Relaxed surfaces of Mo7Mg3O24 (P21)

Miller indices refer to the conventional cell with roughly a = 9.4 Å, b = 9.5 Å, c = 13.0 Å, beta = 90.3°. A slab's termination, or an adsorbate's site, needn't be the most stable one. Unless it was free, the lattice is the bulk crystal's, which may come from another functional.

A (001) slab (6 Mg, 14 Mo and 48 O atoms), relaxed in r2SCAN+U with the first 38 atoms held:
68
Lattice="9.4545 0 0 0 9.5015 0 0 0 27.3432" pbc="T T F"
O 8.801 8.752 8.96
Mo 2.136 2.41 9.162
Mo 2.537 7.151 9.209
O 5.305 0.776 9.574
O 8.682 5.558 9.565
O 0.994 1.103 9.975
O 3.508 5.921 9.953
O 3.173 3.044 10.395
O 1.39 7.973 10.488
Mo 9.435 9.221 10.635
Mg 4.739 4.397 10.654
O 7.914 0.759 10.952
Mo 6.049 1.129 11.087
O 6.347 5.687 11.109
Mo 8.044 5.938 11.11
O 8.384 7.685 11.435
O 5.827 2.8 11.5
O 5.372 0.104 12.307
O 0.561 0.128 12.449
O 8.832 4.879 12.391
O 4.022 4.854 12.533
O 3.566 7.551 13.341
O 1.009 2.934 13.406
O 3.046 0.937 13.732
Mo 1.349 1.187 13.731
Mo 3.344 5.88 13.753
O 1.479 5.51 13.889
Mo 9.413 4.47 14.205
Mg 4.654 9.148 14.187
O 8.003 3.222 14.353
O 6.22 7.795 14.446
O 5.885 1.17 14.887
O 8.399 5.854 14.865
O 0.711 0.808 15.276
O 4.088 5.527 15.267
Mo 6.857 2.401 15.631
Mo 7.257 7.161 15.679
O 0.592 4.001 15.88
O 5.475 4.61 6.146
O 8.599 9.344 6.073
O 5.729 1.864 6.898
O 8.403 6.663 6.875
Mo 7.972 8.313 7.249
Mo 6.175 3.556 7.283
O 7.961 3.759 7.297
O 6.237 8.514 7.381
Mg 4.773 0.378 7.696
Mg 9.323 5.066 7.688
O 3.052 1.581 7.959
O 1.49 6.416 8.042
O 1.194 3.667 8.434
O 3.508 8.357 8.422
O 5.528 3.96 8.904
O 3.863 8.711 15.935
O 5.885 3.606 16.419
O 8.198 8.418 16.407
O 7.903 1.666 16.799
O 6.34 6.332 16.881
Mg 4.619 5.127 17.144
Mg 0.069 0.315 17.153
O 3.155 3.761 17.46
O 1.431 8.51 17.543
Mo 1.421 3.562 17.592
Mo 3.218 8.305 17.557
O 3.662 6.613 17.941
O 0.989 1.913 17.967
O 3.918 9.359 18.694
O 0.794 4.594 18.767

A (001) slab with H added as an adsorbate (1 H, 6 Mg, 14 Mo and 48 O atoms, net moment 1 μB), relaxed in r2SCAN+U with the first 20 atoms held:
69
Lattice="9.4545 0 0 0 9.5015 0 0 0 27.3432" pbc="T T F"
O 5.475 4.61 6.148
O 8.599 9.344 6.075
O 5.729 1.864 6.9
O 8.403 6.663 6.877
Mo 6.175 3.556 7.284
O 7.961 3.759 7.299
Mo 7.972 8.313 7.251
O 6.237 8.514 7.383
Mg 4.773 0.378 7.698
Mg 9.323 5.066 7.689
O 3.052 1.581 7.96
O 1.49 6.416 8.043
O 1.194 3.667 8.435
O 3.508 8.357 8.424
O 5.528 3.96 8.906
O 8.801 8.752 8.962
Mo 2.136 2.41 9.163
Mo 2.537 7.151 9.211
O 5.305 0.776 9.575
O 8.682 5.558 9.566
O 0.969 1.141 9.982
O 3.523 5.958 9.986
O 3.166 3.062 10.392
O 1.421 8.013 10.478
Mg 4.754 4.406 10.626
Mo 9.42 9.222 10.603
O 7.913 0.795 10.949
Mo 6.063 1.141 11.094
O 6.319 5.733 11.108
Mo 8.023 5.959 11.115
O 8.403 7.714 11.432
O 5.807 2.794 11.537
O 5.444 0.096 12.335
O 0.579 0.152 12.438
O 8.745 4.922 12.403
O 3.984 4.865 12.499
O 3.643 7.554 13.37
O 0.975 2.886 13.479
O 3.072 0.923 13.699
Mo 1.367 1.155 13.73
Mo 3.32 5.885 13.717
O 1.467 5.549 13.848
Mo 9.415 4.486 14.234
Mg 4.699 9.192 14.2
O 7.95 3.29 14.522
O 6.323 8.021 14.772
O 5.748 1.339 14.934
O 8.373 5.951 14.952
O 4.062 5.478 15.233
O 0.749 0.64 15.267
Mo 6.818 2.429 15.75
Mo 7.334 7.152 15.888
O 0.691 4.069 15.968
O 3.754 8.783 16.001
O 5.908 3.604 16.64
O 8.377 8.254 16.766
O 7.834 1.55 16.854
O 6.323 6.3 17.013
Mg 0.022 0.416 17.124
Mg 4.642 5.112 17.1
Mo 1.427 3.606 17.615
O 3.166 3.859 17.57
Mo 3.319 8.365 17.642
O 1.041 1.911 17.942
O 1.38 8.543 17.895
O 3.717 6.694 17.958
H 0.926 7.699 18.037
O 4.162 9.373 18.701
O 0.741 4.621 18.791

A (001) slab with H added as an adsorbate (1 H, 6 Mg, 14 Mo and 48 O atoms, net moment 1 μB), relaxed in r2SCAN+U with the first 20 atoms held:
69
Lattice="9.4545 0 0 0 9.5015 0 0 0 27.3432" pbc="T T F"
O 5.475 4.61 6.148
O 8.599 9.344 6.075
O 5.729 1.864 6.9
O 8.403 6.663 6.877
Mo 6.175 3.556 7.284
O 7.961 3.759 7.299
Mo 7.972 8.313 7.251
O 6.237 8.514 7.383
Mg 4.773 0.378 7.698
Mg 9.323 5.066 7.689
O 3.052 1.581 7.96
O 1.49 6.416 8.043
O 1.194 3.667 8.435
O 3.508 8.357 8.424
O 5.528 3.96 8.906
O 8.801 8.752 8.962
Mo 2.136 2.41 9.163
Mo 2.537 7.151 9.211
O 5.305 0.776 9.575
O 8.682 5.558 9.566
O 0.974 1.138 9.984
O 3.524 5.96 9.987
O 3.166 3.066 10.39
O 1.425 8.014 10.48
Mg 4.755 4.413 10.625
Mo 9.421 9.219 10.605
O 7.915 0.805 10.939
Mo 6.07 1.15 11.084
O 6.321 5.737 11.106
Mo 8.025 5.954 11.119
O 8.407 7.715 11.429
O 5.808 2.799 11.532
O 5.453 0.094 12.321
O 0.56 0.151 12.443
O 8.731 4.925 12.421
O 3.99 4.889 12.5
O 0.924 2.865 13.541
O 3.538 7.557 13.495
O 3.051 0.92 13.693
Mo 3.279 5.844 13.743
Mo 1.34 1.138 13.753
O 1.445 5.508 13.86
Mg 4.742 9.239 14.158
Mo 9.355 4.475 14.285
O 7.89 3.282 14.545
O 6.253 7.993 14.748
O 5.711 1.323 15.004
O 8.316 5.938 14.966
O 0.75 0.57 15.283
O 4.002 5.415 15.262
H 2.954 8.293 15.333
Mo 6.796 2.418 15.806
Mo 7.257 7.144 15.893
O 3.597 8.74 15.909
O 0.618 4.09 16.008
O 5.898 3.594 16.711
O 8.278 8.274 16.733
O 7.837 1.537 16.876
O 6.225 6.319 17.021
Mg 0.029 0.331 17.192
Mg 4.574 5.082 17.162
O 3.125 3.791 17.581
Mo 1.378 3.587 17.657
Mo 3.164 8.301 17.749
O 1.441 8.582 17.898
O 0.965 1.904 17.956
O 3.553 6.612 18.002
O 4.065 9.287 18.781
O 0.728 4.553 18.883

A (001) slab with H added as an adsorbate (1 H, 6 Mg, 14 Mo and 48 O atoms, net moment 1 μB), relaxed in r2SCAN+U with the first 20 atoms held:
69
Lattice="9.4545 0 0 0 9.5015 0 0 0 27.3432" pbc="T T F"
O 5.475 4.61 6.148
O 8.599 9.344 6.075
O 5.729 1.864 6.9
O 8.403 6.663 6.877
Mo 6.175 3.556 7.284
O 7.961 3.759 7.299
Mo 7.972 8.313 7.251
O 6.237 8.514 7.383
Mg 4.773 0.378 7.698
Mg 9.323 5.066 7.689
O 3.052 1.581 7.96
O 1.49 6.416 8.043
O 1.194 3.667 8.435
O 3.508 8.357 8.424
O 5.528 3.96 8.906
O 8.801 8.752 8.962
Mo 2.136 2.41 9.163
Mo 2.537 7.151 9.211
O 5.305 0.776 9.575
O 8.682 5.558 9.566
O 0.96 1.144 9.961
O 3.516 5.957 9.996
O 3.159 3.061 10.402
O 1.42 8.011 10.469
Mg 4.747 4.412 10.628
Mo 9.42 9.222 10.599
O 7.913 0.796 10.962
Mo 6.062 1.147 11.094
O 6.31 5.758 11.077
Mo 8.013 5.967 11.111
O 8.404 7.721 11.43
O 5.811 2.803 11.527
O 5.427 0.119 12.341
O 0.632 0.147 12.402
O 8.696 4.943 12.432
O 4.037 4.907 12.533
O 0.923 2.892 13.43
O 3.586 7.585 13.422
Mo 1.365 1.176 13.703
Mo 3.308 5.901 13.737
O 3.079 0.98 13.762
O 1.465 5.53 13.804
Mo 9.416 4.492 14.243
Mg 4.712 9.193 14.207
O 7.922 3.346 14.589
O 6.232 7.851 14.67
O 5.913 1.217 15.02
O 8.454 5.981 15.009
O 0.663 0.659 15.194
O 3.971 5.487 15.29
Mo 6.857 2.428 15.828
O 0.746 3.999 15.944
Mo 7.285 7.131 15.855
O 3.821 8.859 16.046
O 5.806 3.531 16.662
O 8.164 8.382 16.691
O 7.958 1.692 16.963
O 6.317 6.237 16.993
Mg 0.047 0.332 17.068
Mg 4.609 5.137 17.139
O 1.424 8.402 17.488
Mo 1.416 3.5 17.61
Mo 3.164 8.391 17.587
O 3.108 3.964 17.738
O 1.278 1.738 17.845
O 3.737 6.797 17.985
O 0.525 4.283 18.815
O 3.688 0.111 18.896
H 3.173 0.933 18.91

A (001) slab with H added as an adsorbate (1 H, 6 Mg, 14 Mo and 48 O atoms, net moment 1 μB), relaxed in r2SCAN+U with the first 20 atoms held:
69
Lattice="9.4545 0 0 0 9.5015 0 0 0 27.3432" pbc="T T F"
O 5.475 4.61 6.148
O 8.599 9.344 6.075
O 5.729 1.864 6.9
O 8.403 6.663 6.877
Mo 6.175 3.556 7.284
O 7.961 3.759 7.299
Mo 7.972 8.313 7.251
O 6.237 8.514 7.383
Mg 4.773 0.378 7.698
Mg 9.323 5.066 7.689
O 3.052 1.581 7.96
O 1.49 6.416 8.043
O 1.194 3.667 8.435
O 3.508 8.357 8.424
O 5.528 3.96 8.906
O 8.801 8.752 8.962
Mo 2.136 2.41 9.163
Mo 2.537 7.151 9.211
O 5.305 0.776 9.575
O 8.682 5.558 9.566
O 0.969 1.139 9.974
O 3.523 5.957 9.984
O 3.166 3.059 10.393
O 1.422 8.012 10.479
Mg 4.749 4.402 10.621
Mo 9.422 9.223 10.605
O 7.915 0.796 10.947
Mo 6.065 1.144 11.092
O 6.317 5.734 11.102
Mo 8.021 5.957 11.115
O 8.407 7.71 11.434
O 5.808 2.796 11.536
O 5.45 0.098 12.332
O 0.589 0.167 12.432
O 8.732 4.911 12.404
O 3.944 4.847 12.477
O 3.648 7.537 13.329
O 1.054 2.91 13.458
O 3.09 0.889 13.721
Mo 1.391 1.168 13.724
Mo 3.292 5.88 13.687
O 1.43 5.572 13.852
Mo 9.412 4.461 14.227
Mg 4.725 9.157 14.195
O 8.03 3.161 14.468
O 6.392 8.016 14.696
O 5.748 1.318 14.959
O 8.293 5.84 14.99
O 4.039 5.466 15.199
O 0.751 0.694 15.262
Mo 6.895 2.359 15.732
Mo 7.304 7.126 15.878
O 0.69 4.051 15.969
O 3.866 8.584 15.982
O 6.079 3.617 16.612
O 8.387 8.202 16.719
O 7.871 1.447 16.837
Mg 4.681 4.986 17.002
O 6.174 6.397 16.997
Mg 0.101 0.327 17.141
O 3.292 3.533 17.254
Mo 1.557 3.541 17.526
Mo 3.306 8.238 17.602
O 1.618 8.675 17.75
O 0.951 1.964 18
O 3.462 6.33 18.007
H 2.672 5.914 18.425
O 1.288 4.742 18.726
O 4.221 9.141 18.696

A (001) slab (6 Mg, 14 Mo and 48 O atoms), relaxed in r2SCAN+U with the first 20 atoms held:
68
Lattice="9.4545 0 0 0 9.5015 0 0 0 27.3432" pbc="T T F"
O 5.475 4.61 6.148
O 8.599 9.344 6.075
O 5.729 1.864 6.9
O 8.403 6.663 6.877
Mo 6.175 3.556 7.284
O 7.961 3.759 7.299
Mo 7.972 8.313 7.251
O 6.237 8.514 7.383
Mg 4.773 0.378 7.698
Mg 9.323 5.066 7.689
O 3.052 1.581 7.96
O 1.49 6.416 8.043
O 1.194 3.667 8.435
O 3.508 8.357 8.424
O 5.528 3.96 8.906
O 8.801 8.752 8.962
Mo 2.136 2.41 9.163
Mo 2.537 7.151 9.211
O 5.305 0.776 9.575
O 8.682 5.558 9.566
O 0.962 1.144 9.978
O 3.529 5.956 9.971
O 3.166 3.056 10.391
O 1.417 8.013 10.48
Mg 4.753 4.402 10.627
Mo 9.424 9.229 10.605
O 7.905 0.77 10.951
Mo 6.055 1.146 11.096
O 6.345 5.717 11.124
Mo 8.046 5.944 11.126
O 8.408 7.689 11.44
O 5.826 2.807 11.524
O 5.411 0.127 12.337
O 0.556 0.171 12.434
O 8.784 4.898 12.429
O 3.955 4.834 12.463
O 3.687 7.538 13.252
O 0.937 2.971 13.464
O 3.038 1.004 13.656
Mo 1.337 1.22 13.707
Mo 3.344 5.896 13.678
O 1.473 5.585 13.835
Mg 4.645 9.214 14.214
Mo 9.42 4.551 14.278
O 7.972 3.351 14.537
O 6.3 8.004 14.659
O 5.781 1.347 14.931
O 8.435 5.989 14.875
O 0.734 0.758 15.25
O 4.124 5.472 15.165
Mo 6.833 2.445 15.765
Mo 7.304 7.209 15.822
O 3.694 8.715 15.842
O 0.664 4.164 15.912
O 5.924 3.63 16.643
O 8.293 8.357 16.65
O 7.877 1.586 16.847
O 6.336 6.334 16.951
Mg 4.618 5.161 17.101
Mg 0.1 0.377 17.188
O 3.2 3.773 17.489
Mo 3.234 8.341 17.532
Mo 1.463 3.667 17.633
O 1.486 8.666 17.733
O 3.584 6.614 17.846
O 0.95 2.034 17.955
O 4.156 9.324 18.571
O 0.886 4.695 18.837
